Relaxed surfaces of Tl3PdAu (P3m1)

Miller indices refer to the conventional cell with roughly a = 4.8 Å, c = 5.8 Å. A slab's termination, or an adsorbate's site, needn't be the most stable one. Unless it was free, the lattice is the bulk crystal's, which may come from another functional.

A (11-20) slab (4 Au, 4 Pd and 12 Tl atoms), relaxed in r2SCAN with the first 10 atoms held:
20
Lattice="5.7684 0 0 0 8.4736 0 0 0 21.7384" pbc="T T F"
Tl 0.031 0 9.646
Tl 1.849 2.825 9.646
Au 4.705 2.825 9.646
Pd 0.755 5.649 9.646
Tl 3.591 5.649 9.646
Pd 0.755 1.412 12.092
Tl 3.591 1.412 12.092
Tl 0.031 4.237 12.092
Tl 1.849 7.061 12.092
Au 4.705 7.061 12.092
Tl 1.739 7.256 6.924
Tl 3.541 1.529 6.989
Tl 0.046 4.291 7.034
Au 4.612 7.15 7.319
Pd 0.644 1.52 7.428
Pd 0.644 5.757 14.31
Au 4.612 2.913 14.42
Tl 0.046 0.054 14.704
Tl 3.541 5.765 14.749
Tl 1.739 3.019 14.815

A (11-20) slab (4 Au, 4 Pd and 12 Tl atoms), relaxed in r2SCAN with the first 10 atoms held:
20
Lattice="5.7684 0 0 0 8.4736 0 0 0 21.7384" pbc="T T F"
Tl 3.541 1.529 5.739
Tl 1.739 7.256 5.674
Tl 0.046 4.291 5.784
Au 4.612 7.15 6.069
Pd 0.644 1.52 6.178
Tl 0.031 0 8.396
Tl 1.849 2.825 8.396
Au 4.705 2.825 8.396
Pd 0.755 5.649 8.396
Tl 3.591 5.649 8.396
Pd 0.612 1.462 10.762
Tl 0.164 4.286 10.796
Tl 1.872 7.188 10.752
Au 4.706 7.466 10.992
Tl 3.434 1.717 11.148
Pd 0.483 5.992 12.986
Au 4.4 3.594 13.177
Tl 0.3 0.331 13.478
Tl 3.378 6.292 13.541
Tl 1.542 3.4 13.8

A (11-20) slab with H added as an adsorbate (8 Au, 1 H, 8 Pd and 24 Tl atoms), relaxed in r2SCAN with the first 20 atoms held:
41
Lattice="5.7684 8.4736 0 -5.7684 8.4736 0 0 0 21.7384" pbc="T T F"
Tl -4.029 7.256 5.674
Tl 1.739 7.256 5.674
Tl -2.228 10.002 5.739
Tl 3.541 10.002 5.739
Tl 0.046 4.291 5.784
Tl 0.046 12.764 5.784
Au -1.156 7.15 6.069
Au 4.612 7.15 6.069
Pd 0.644 1.52 6.178
Pd 0.644 9.993 6.178
Au -1.064 2.825 8.396
Tl 1.849 2.825 8.396
Tl -2.177 5.649 8.396
Pd 0.755 5.649 8.396
Tl 3.591 5.649 8.396
Tl -5.738 8.474 8.396
Tl 0.031 8.474 8.396
Au -1.064 11.298 8.396
Tl 1.849 11.298 8.396
Pd 0.755 14.123 8.396
Pd 0.608 1.436 10.743
Tl -3.801 7.195 10.679
Tl 0.129 4.256 10.8
Pd 0.648 9.896 10.788
Tl 0.09 12.739 10.833
Tl 1.994 7.133 10.902
Au -0.948 7.279 10.856
Au 4.811 7.25 11.004
Tl 3.463 10.023 10.982
Tl -2.318 10.057 10.971
Pd 0.855 14.485 12.918
Pd 0.511 5.998 12.977
Au -1.208 3.117 13.165
Au -1.273 11.499 13.242
Tl 0.204 0.319 13.457
Tl -2.223 5.93 13.462
Tl -0.084 8.731 13.51
Tl 1.66 11.691 13.644
Tl 1.64 3.338 13.845
H 1.843 6.01 13.948
Tl -1.736 14.334 13.883

A (11-20) slab with H added as an adsorbate (8 Au, 1 H, 8 Pd and 24 Tl atoms), relaxed in r2SCAN with the first 20 atoms held:
41
Lattice="5.7684 8.4736 0 -5.7684 8.4736 0 0 0 21.7384" pbc="T T F"
Tl -4.029 7.256 5.674
Tl 1.739 7.256 5.674
Tl -2.228 10.002 5.739
Tl 3.541 10.002 5.739
Tl 0.046 4.291 5.784
Tl 0.046 12.764 5.784
Au -1.156 7.15 6.069
Au 4.612 7.15 6.069
Pd 0.644 1.52 6.178
Pd 0.644 9.993 6.178
Au -1.064 2.825 8.396
Tl 1.849 2.825 8.396
Tl -2.177 5.649 8.396
Pd 0.755 5.649 8.396
Tl 3.591 5.649 8.396
Tl -5.738 8.474 8.396
Tl 0.031 8.474 8.396
Au -1.064 11.298 8.396
Tl 1.849 11.298 8.396
Pd 0.755 14.123 8.396
Pd 0.613 1.472 10.73
Tl -3.877 7.211 10.731
Tl 0.116 12.724 10.746
Tl 0.082 4.277 10.79
Pd 0.628 9.89 10.792
Tl 1.925 7.134 10.876
Au -1.048 7.389 10.868
Au 4.753 7.36 11.05
Tl 3.447 10.054 11.023
Tl -2.331 10.186 11.148
Pd 0.675 14.334 12.907
Pd 0.351 6.063 12.952
Au -1.268 3.232 13.176
Au -1.41 12.191 13.152
Tl -2.383 6 13.493
Tl -0.087 8.801 13.527
Tl -5.449 8.903 13.464
Tl 1.58 11.61 13.606
Tl 1.567 3.566 13.917
Tl 3.813 6.459 13.947
H 1.549 6.209 14.065

A (11-20) slab with H added as an adsorbate (8 Au, 1 H, 8 Pd and 24 Tl atoms), relaxed in r2SCAN with the first 20 atoms held:
41
Lattice="5.7684 8.4736 0 -5.7684 8.4736 0 0 0 21.7384" pbc="T T F"
Tl -4.029 7.256 5.674
Tl 1.739 7.256 5.674
Tl -2.228 10.002 5.739
Tl 3.541 10.002 5.739
Tl 0.046 4.291 5.784
Tl 0.046 12.764 5.784
Au -1.156 7.15 6.069
Au 4.612 7.15 6.069
Pd 0.644 1.52 6.178
Pd 0.644 9.993 6.178
Au -1.064 2.825 8.396
Tl 1.849 2.825 8.396
Tl -2.177 5.649 8.396
Pd 0.755 5.649 8.396
Tl 3.591 5.649 8.396
Tl -5.738 8.474 8.396
Tl 0.031 8.474 8.396
Au -1.064 11.298 8.396
Tl 1.849 11.298 8.396
Pd 0.755 14.123 8.396
Tl 0.234 4.206 10.792
Tl -3.972 7.16 10.838
Tl -2.184 9.914 10.768
Pd 0.733 9.913 10.835
Tl 0.107 12.724 10.757
Pd 0.679 1.366 10.865
Au -1.085 7.106 10.887
Tl 1.836 7.194 10.929
Au 4.672 7.153 10.916
Tl 3.546 10.032 10.98
Pd 0.467 14.268 12.999
Pd 0.255 5.71 13.099
Au -1.042 11.34 13.095
Au -0.723 2.828 13.191
Tl 3.189 5.321 13.399
Tl 0.084 8.576 13.529
Tl 1.893 11.635 13.496
Tl -2.487 6.154 13.565
Tl -3.718 10.198 13.618
Tl 5.048 8.356 13.72
H -0.089 4.277 14.034

A (11-20) slab (8 Au, 8 Pd and 24 Tl atoms), relaxed in r2SCAN with the first 20 atoms held:
40
Lattice="5.7684 8.4736 0 -5.7684 8.4736 0 0 0 21.7384" pbc="T T F"
Tl -4.029 7.256 5.674
Tl 1.739 7.256 5.674
Tl -2.228 10.002 5.739
Tl 3.541 10.002 5.739
Tl 0.046 4.291 5.784
Tl 0.046 12.764 5.784
Au -1.156 7.15 6.069
Au 4.612 7.15 6.069
Pd 0.644 1.52 6.178
Pd 0.644 9.993 6.178
Au -1.064 2.825 8.396
Tl 1.849 2.825 8.396
Tl -2.177 5.649 8.396
Pd 0.755 5.649 8.396
Tl 3.591 5.649 8.396
Tl -5.738 8.474 8.396
Tl 0.031 8.474 8.396
Au -1.064 11.298 8.396
Tl 1.849 11.298 8.396
Pd 0.755 14.123 8.396
Pd 0.623 1.426 10.776
Tl 0.126 4.256 10.793
Tl -3.876 7.156 10.768
Tl 1.892 7.15 10.768
Pd 0.625 9.902 10.776
Tl 0.123 12.733 10.792
Au -1.024 7.306 10.915
Au 4.744 7.301 10.917
Tl -2.314 10.059 11.043
Tl 3.454 10.055 11.042
Pd 0.585 5.91 12.98
Pd 0.589 14.387 12.978
Au -1.249 3.234 13.186
Au -1.244 11.713 13.187
Tl 0.157 0.242 13.474
Tl -2.273 6.011 13.455
Tl 3.494 6.012 13.459
Tl 0.173 8.713 13.468
Tl 1.637 3.268 13.735
Tl 1.635 11.742 13.736

A (11-20) slab with CO added as an adsorbate (8 Au, 1 C, 1 O, 8 Pd and 24 Tl atoms), relaxed in r2SCAN with the first 20 atoms held:
42
Lattice="5.7684 8.4736 0 -5.7684 8.4736 0 0 0 21.7384" pbc="T T F"
Tl -4.029 7.256 5.674
Tl 1.739 7.256 5.674
Tl -2.228 10.002 5.739
Tl 3.541 10.002 5.739
Tl 0.046 4.291 5.784
Tl 0.046 12.764 5.784
Au -1.156 7.15 6.069
Au 4.612 7.15 6.069
Pd 0.644 1.52 6.178
Pd 0.644 9.993 6.178
Au -1.064 2.825 8.396
Tl 1.849 2.825 8.396
Tl -2.177 5.649 8.396
Pd 0.755 5.649 8.396
Tl 3.591 5.649 8.396
Tl -5.738 8.474 8.396
Tl 0.031 8.474 8.396
Au -1.064 11.298 8.396
Tl 1.849 11.298 8.396
Pd 0.755 14.123 8.396
Tl -3.849 7.136 10.707
Pd 0.701 9.923 10.718
Pd 0.624 1.474 10.756
Tl 0.115 12.723 10.77
Tl 0.276 4.372 10.866
Tl 1.91 7.264 10.873
Au 4.765 7.31 10.884
Tl -2.298 10.044 10.969
Au -0.983 7.238 11.084
Tl 3.504 10.153 11.064
Pd 0.544 14.362 12.949
Au -1.33 3.493 13.116
Au -1.319 11.764 13.151
Pd 0.324 6.06 13.388
Tl -5.591 8.673 13.422
Tl 3.504 6.03 13.484
Tl -0.029 8.968 13.453
Tl -2.497 6.186 13.562
Tl 1.583 3.084 13.709
Tl 1.608 11.79 13.793
C 0.668 6.011 15.264
O 0.811 6.002 16.401
